Relaxed crystal structures

ZrGa8C7 (R-3m), relaxed in r2SCAN:
{"group": "R-3m", "cell": {"a": 3.37, "c": 60.234}, "sites": [["Zr", "3a", 0, 0, 0], ["Ga", "6c", 0, 0, 0.1836], ["Ga", "6c", 0, 0, 0.2571], ["Ga", "6c", 0, 0, 0.3712], ["Ga", "6c", 0, 0, 0.4447], ["C", "3b", 0, 0, 0.5], ["C", "6c", 0, 0, 0.2165], ["C", "6c", 0, 0, 0.311], ["C", "6c", 0, 0, 0.4042]]}

HfGa8C7 (R-3m), relaxed in r2SCAN:
{"group": "R-3m", "cell": {"a": 3.362, "c": 60.228}, "sites": [["Hf", "3a", 0, 0, 0], ["Ga", "6c", 0, 0, 0.1837], ["Ga", "6c", 0, 0, 0.2572], ["Ga", "6c", 0, 0, 0.3711], ["Ga", "6c", 0, 0, 0.4447], ["C", "3b", 0, 0, 0.5], ["C", "6c", 0, 0, 0.2165], ["C", "6c", 0, 0, 0.3115], ["C", "6c", 0, 0, 0.404]]}
